Relaxed crystal structures

Mg2C3 (Pnnm), relaxed in r2SCAN+rVV10:
{"group": "Pnnm", "cell": {"a": 5.26, "b": 6.387, "c": 3.706}, "sites": [["Mg", "4g", 0.3916, 0.2089, 0], ["C", "2a", 0, 0, 0], ["C", "4g", 0.2075, 0.8827, 0]]}

K6NiC8 (I4/mmm), relaxed in r2SCAN+rVV10:
{"group": "I4/mmm", "cell": {"a": 10.415, "c": 7.182}, "sites": [["Ni", "2a", 0, 0, 0], ["C", "8i", 0.1775, 0, 0], ["C", "8i", 0.298, 0, 0], ["K", "4d", 0, 0.5, 0.25], ["K", "8f", 0.25, 0.25, 0.25]]}

Cs2PtC18H18Br6 (P-3m1), relaxed in r2SCAN+rVV10:
{"group": "P-3m1", "cell": {"a": 7.563, "c": 11.039}, "sites": [["Pt", "1a", 0, 0, 0], ["Cs", "2d", "1/3", "2/3", 0.8741], ["Br", "6i", 0.155, 0.845, 0.1308], ["C", "6i", 0.1109, 0.8891, 0.5213], ["C", "6i", 0.4446, 0.5554, 0.5215], ["C", "6i", 0.7778, 0.2222, 0.5197], ["H", "6i", 0.1099, 0.8901, 0.6214], ["H", "6i", 0.4467, 0.5533, 0.6217], ["H", "6i", 0.7774, 0.2226, 0.6197]]}

Cs2PtC18H18Cl6 (P-3m1), relaxed in r2SCAN+rVV10:
{"group": "P-3m1", "cell": {"a": 7.549, "c": 10.623}, "sites": [["Pt", "1a", 0, 0, 0], ["Cs", "2d", "1/3", "2/3", 0.8851], ["Cl", "6i", 0.1466, 0.8534, 0.1265], ["C", "6i", 0.1109, 0.8891, 0.5221], ["C", "6i", 0.4445, 0.5555, 0.5221], ["C", "6i", 0.7779, 0.2221, 0.5207], ["H", "6i", 0.11, 0.89, 0.6261], ["H", "6i", 0.4466, 0.5534, 0.6262], ["H", "6i", 0.7775, 0.2225, 0.6246]]}

Ba2RuC18H18Cl6 (P-3), relaxed in r2SCAN+rVV10:
{"group": "P-3", "cell": {"a": 7.52, "c": 10.282}, "sites": [["Ru", "1a", 0, 0, 0], ["Ba", "2d", "1/3", "2/3", 0.9237], ["Cl", "6g", 0.2399, 0.9326, 0.1232], ["C", "6g", 0.1111, 0.8893, 0.523], ["C", "6g", 0.4445, 0.5555, 0.5231], ["C", "6g", 0.7778, 0.2221, 0.5211], ["H", "6g", 0.1101, 0.8907, 0.6303], ["H", "6g", 0.4467, 0.5531, 0.6311], ["H", "6g", 0.7773, 0.2228, 0.6283]]}

Sr2RuC18H18Br6 (P-3), relaxed in r2SCAN+rVV10:
{"group": "P-3", "cell": {"a": 7.54, "c": 11.019}, "sites": [["Ru", "1a", 0, 0, 0], ["Sr", "2d", "1/3", "2/3", 0.9704], ["Br", "6g", 0.2686, 0.9691, 0.1305], ["C", "6g", 0.1112, 0.8892, 0.5211], ["C", "6g", 0.4445, 0.5555, 0.5213], ["C", "6g", 0.7778, 0.2222, 0.5202], ["H", "6g", 0.1109, 0.89, 0.6213], ["H", "6g", 0.4455, 0.5547, 0.6217], ["H", "6g", 0.7776, 0.2227, 0.6204]]}

Sr2RuC18H18Cl6 (P-3), relaxed in r2SCAN+rVV10:
{"group": "P-3", "cell": {"a": 7.516, "c": 10.416}, "sites": [["Ru", "1a", 0, 0, 0], ["Sr", "2d", "1/3", "2/3", 0.9959], ["Cl", "6g", 0.2821, 0.9965, 0.1203], ["C", "6g", 0.1111, 0.8892, 0.5224], ["C", "6g", 0.4445, 0.5555, 0.5224], ["C", "6g", 0.7778, 0.2222, 0.5216], ["H", "6g", 0.111, 0.8899, 0.6283], ["H", "6g", 0.4451, 0.555, 0.6286], ["H", "6g", 0.7779, 0.2222, 0.6277]]}

Sr2RuC18H18Br2Cl4 (P-1), relaxed in r2SCAN+rVV10:
{"group": "P-1", "cell": {"a": 7.529, "b": 7.523, "c": 10.724, "alpha": 89.09, "beta": 92.25, "gamma": 120.03}, "sites": [["Ru", "1a", 0, 0, 0], ["Sr", "2i", 0.3283, 0.6573, 0.9951], ["Br", "2i", 0.2896, 0.9962, 0.1354], ["Cl", "2i", 0.0059, 0.2836, 0.1173], ["Cl", "2i", 0.7185, 0.7222, 0.1168], ["C", "2i", 0.112, 0.2221, 0.5221], ["C", "2i", 0.4457, 0.2224, 0.5216], ["C", "2i", 0.7791, 0.2224, 0.5208], ["C", "2i", 0.1123, 0.5556, 0.5219], ["C", "2i", 0.4459, 0.5558, 0.5216], ["C", "2i", 0.7791, 0.5558, 0.5208], ["C", "2i", 0.1123, 0.8891, 0.5221], ["C", "2i", 0.4458, 0.889, 0.5216], ["C", "2i", 0.7793, 0.889, 0.521], ["H", "2i", 0.1168, 0.2221, 0.6251], ["H", "2i", 0.4524, 0.2235, 0.6249], ["H", "2i", 0.7859, 0.2236, 0.6238], ["H", "2i", 0.1169, 0.5554, 0.6252], ["H", "2i", 0.453, 0.5568, 0.6249], ["H", "2i", 0.7856, 0.5568, 0.624], ["H", "2i", 0.1174, 0.8897, 0.6252], ["H", "2i", 0.4527, 0.8903, 0.6247], ["H", "2i", 0.786, 0.8896, 0.6239]]}

Sr2RuPbC24H24Cl8 (P-1), relaxed in r2SCAN+rVV10:
{"group": "P-1", "cell": {"a": 8.696, "b": 8.696, "c": 10.467, "alpha": 89.97, "beta": 89.99, "gamma": 119.96}, "sites": [["Ru", "1a", 0, 0, 0], ["Sr", "1d", 0.5, 0, 0], ["Sr", "1c", 0, 0.5, 0], ["Pb", "1e", 0.5, 0.5, 0], ["Cl", "2i", 0.1418, 0.2816, 0.121], ["Cl", "2i", 0.1417, 0.8578, 0.1204], ["Cl", "2i", 0.7181, 0.8583, 0.1209], ["Cl", "2i", 0.6672, 0.3326, 0.1299], ["C", "2i", 0.0003, 0.3333, 0.5221], ["C", "2i", 0.0001, 0.8336, 0.5222], ["C", "2i", 0.1664, 0.1666, 0.5221], ["C", "2i", 0.1666, 0.6666, 0.521], ["C", "2i", 0.333, -0.0003, 0.5221], ["C", "2i", 0.3334, 0.4999, 0.521], ["C", "2i", 0.4998, 0.3333, 0.5228], ["C", "2i", 0.5, 0.8333, 0.521], ["C", "2i", 0.6666, 0.1665, 0.5227], ["C", "2i", 0.6667, 0.667, 0.5222], ["C", "2i", 0.8334, -0.0002, 0.5222], ["C", "2i", 0.8335, 0.5002, 0.5227], ["H", "2i", 0.0016, 0.3335, 0.6276], ["H", "2i", 0.0004, 0.8338, 0.6276], ["H", "2i", 0.1661, 0.1665, 0.6275], ["H", "2i", 0.1671, 0.6668, 0.6265], ["H", "2i", 0.3319, -0.0018, 0.6277], ["H", "2i", 0.333, 0.5, 0.6265], ["H", "2i", 0.4987, 0.3331, 0.6285], ["H", "2i", 0.4998, 0.8327, 0.6265], ["H", "2i", 0.6668, 0.1656, 0.6285], ["H", "2i", 0.6661, 0.6678, 0.6277], ["H", "2i", 0.8333, -0.0005, 0.6276], ["H", "2i", 0.8341, 0.501, 0.6285]]}

Ba2RuC18H18Cl6 (P-1), relaxed in r2SCAN+rVV10:
{"group": "P-1", "cell": {"a": 7.52, "b": 7.521, "c": 10.374, "alpha": 89.96, "beta": 82.58, "gamma": 120}, "sites": [["Ru", "1a", 0, 0, 0], ["Ba", "2i", 0.6485, 0.3242, 0.077], ["Cl", "2i", 0.2109, 0.9179, 0.1231], ["Cl", "2i", 0.0384, 0.2927, 0.1232], ["Cl", "2i", 0.6633, 0.7454, 0.1237], ["C", "2i", 0.2164, 0.2747, 0.5228], ["C", "2i", 0.5511, 0.2754, 0.5204], ["C", "2i", 0.8836, 0.2753, 0.5216], ["C", "2i", 0.2161, 0.6079, 0.5243], ["C", "2i", 0.5507, 0.6085, 0.5226], ["C", "2i", 0.8832, 0.6081, 0.522], ["C", "2i", 0.2167, 0.9421, 0.5225], ["C", "2i", 0.5504, 0.9421, 0.5229], ["C", "2i", 0.8836, 0.9416, 0.523], ["H", "2i", 0.1912, 0.2605, 0.6304], ["H", "2i", 0.5266, 0.2628, 0.6278], ["H", "2i", 0.8565, 0.2634, 0.6291], ["H", "2i", 0.1873, 0.5933, 0.6326], ["H", "2i", 0.5265, 0.5927, 0.6308], ["H", "2i", 0.8555, 0.5926, 0.6295], ["H", "2i", 0.1921, 0.9315, 0.63], ["H", "2i", 0.5259, 0.9335, 0.6311], ["H", "2i", 0.8595, 0.929, 0.6306]]}

Ba2RuC18H18Cl6 (P-1), relaxed in r2SCAN+rVV10:
{"group": "P-1", "cell": {"a": 7.553, "b": 6.65, "c": 11.227, "alpha": 78.05, "beta": 77.39, "gamma": 101.05}, "sites": [["Ru", "1a", 0, 0, 0], ["Ba", "2i", 0.1613, 0.5221, 0.1188], ["Cl", "2i", 0.2089, -0.0045, 0.1373], ["Cl", "2i", 0.8176, 0.1725, 0.1291], ["Cl", "2i", 0.7929, 0.6615, 0.1205], ["C", "2i", 0.1386, 0.2869, 0.4783], ["C", "2i", 0.4722, 0.2875, 0.4772], ["C", "2i", 0.8044, 0.2869, 0.4784], ["C", "2i", 0.3609, 0.6207, 0.4781], ["C", "2i", 0.6931, 0.6205, 0.479], ["C", "2i", 1.0269, 0.6205, 0.4791], ["C", "2i", 0.25, 0.9545, 0.4778], ["C", "2i", 0.5825, 0.9537, 0.4783], ["C", "2i", 0.9158, 0.9543, 0.4783], ["H", "2i", -0.0679, 0.3294, 0.6254], ["H", "2i", 0.2651, 0.3327, 0.6252], ["H", "2i", 0.5959, 0.3309, 0.6265], ["H", "2i", 0.157, 0.6684, 0.6264], ["H", "2i", 0.4844, 0.6665, 0.6273], ["H", "2i", 0.8182, 0.6694, 0.627], ["H", "2i", 0.0436, 1.0029, 0.626], ["H", "2i", 0.3758, 1.0025, 0.6258], ["H", "2i", 0.7089, 1.0015, 0.6265]]}

Ca2RuC18H18Br6 (P-3), relaxed in r2SCAN+rVV10:
{"group": "P-3", "cell": {"a": 7.512, "c": 10.914}, "sites": [["Ru", "1a", 0, 0, 0], ["Ca", "2d", "1/3", "2/3", 0.9996], ["Br", "6g", 0.2947, 0.9995, 0.1254], ["C", "6g", 0.1112, 0.8891, 0.5213], ["C", "6g", 0.4445, 0.5555, 0.5214], ["C", "6g", 0.7778, 0.2222, 0.5208], ["H", "6g", 0.1112, 0.8897, 0.6224], ["H", "6g", 0.445, 0.5553, 0.6227], ["H", "6g", 0.7778, 0.2225, 0.622]]}

Sr2RuC18H18Br4Cl2 (P-1), relaxed in r2SCAN+rVV10:
{"group": "P-1", "cell": {"a": 7.529, "b": 7.535, "c": 10.915, "alpha": 91.32, "beta": 88.27, "gamma": 119.96}, "sites": [["Ru", "1a", 0, 0, 0], ["Sr", "2i", 0.3386, 0.6753, 0.9841], ["Cl", "2i", 0.272, 0.9871, 0.1141], ["Br", "2i", 0.0174, 0.297, 0.1327], ["Br", "2i", 0.7066, 0.7238, 0.1334], ["C", "2i", 0.1102, 0.2223, 0.521], ["C", "2i", 0.4436, 0.2225, 0.5199], ["C", "2i", 0.777, 0.2225, 0.5209], ["C", "2i", 0.1103, 0.5559, 0.5212], ["C", "2i", 0.4436, 0.5557, 0.5215], ["C", "2i", 0.777, 0.5559, 0.5208], ["C", "2i", 0.1105, 0.8896, 0.521], ["C", "2i", 0.4436, 0.8894, 0.5215], ["C", "2i", 0.7772, 0.8892, 0.5221], ["H", "2i", 0.1065, 0.223, 0.6221], ["H", "2i", 0.4399, 0.2238, 0.6211], ["H", "2i", 0.7729, 0.2241, 0.6222], ["H", "2i", 0.1059, 0.557, 0.6226], ["H", "2i", 0.4402, 0.5558, 0.623], ["H", "2i", 0.7725, 0.5567, 0.622], ["H", "2i", 0.1076, 0.8926, 0.6221], ["H", "2i", 0.4399, 0.8926, 0.623], ["H", "2i", 0.7747, 0.8913, 0.6233]]}

Sr2RuC18H18Br6 (P-1), relaxed in r2SCAN+rVV10:
{"group": "P-1", "cell": {"a": 7.54, "b": 7.54, "c": 11.117, "alpha": 89.82, "beta": 83.16, "gamma": 120}, "sites": [["Ru", "1a", 0, 0, 0], ["Sr", "2i", 0.6596, 0.3297, 0.0299], ["Br", "2i", 0.2376, 0.9528, 0.1305], ["Br", "2i", 0.0003, 0.2836, 0.1305], ["Br", "2i", 0.6694, 0.7154, 0.1306], ["C", "2i", 0.217, 0.275, 0.5209], ["C", "2i", 0.551, 0.2753, 0.5199], ["C", "2i", 0.884, 0.2754, 0.5205], ["C", "2i", 0.2169, 0.6083, 0.5218], ["C", "2i", 0.5508, 0.6085, 0.521], ["C", "2i", 0.8837, 0.6083, 0.5208], ["C", "2i", 0.2174, 0.9423, 0.5206], ["C", "2i", 0.5505, 0.942, 0.5214], ["C", "2i", 0.8841, 0.9417, 0.5213], ["H", "2i", 0.1931, 0.262, 0.6212], ["H", "2i", 0.5277, 0.2627, 0.6202], ["H", "2i", 0.86, 0.264, 0.6208], ["H", "2i", 0.1921, 0.5951, 0.6223], ["H", "2i", 0.5275, 0.5952, 0.6216], ["H", "2i", 0.8588, 0.5947, 0.6211], ["H", "2i", 0.1944, 0.9314, 0.6208], ["H", "2i", 0.5265, 0.9311, 0.6219], ["H", "2i", 0.8613, 0.9294, 0.6216]]}

Sr2RuC18H18Br6 (P-1), relaxed in r2SCAN+rVV10:
{"group": "P-1", "cell": {"a": 7.546, "b": 6.694, "c": 11.583, "alpha": 74.03, "beta": 83.69, "gamma": 101.09}, "sites": [["Ru", "1a", 0, 0, 0], ["Sr", "2i", 0.1691, 0.5258, 0.1071], ["Br", "2i", 0.2419, 0.9616, 0.1406], ["Br", "2i", 0.8361, 0.1583, 0.1397], ["Br", "2i", 0.7823, 0.6467, 0.1183], ["C", "2i", 0.1352, 0.2891, 0.4785], ["C", "2i", 0.4687, 0.2891, 0.4783], ["C", "2i", 0.8016, 0.2889, 0.4786], ["C", "2i", 0.3574, 0.6225, 0.479], ["C", "2i", 0.6902, 0.6218, 0.48], ["C", "2i", 0.0237, 0.622, 0.4798], ["C", "2i", 0.2463, 0.9556, 0.4793], ["C", "2i", 0.5792, 0.9554, 0.4789], ["C", "2i", 0.9127, 0.9553, 0.4793], ["H", "2i", 0.9514, 0.3213, 0.6208], ["H", "2i", 0.2826, 0.3232, 0.6205], ["H", "2i", 0.6155, 0.3214, 0.6219], ["H", "2i", 0.1738, 0.6571, 0.6223], ["H", "2i", 0.5035, 0.6574, 0.6226], ["H", "2i", 0.8384, 0.6576, 0.6234], ["H", "2i", 0.0616, -0.0052, 0.6212], ["H", "2i", 0.3956, -0.0073, 0.6216], ["H", "2i", 0.7276, -0.0078, 0.6212]]}
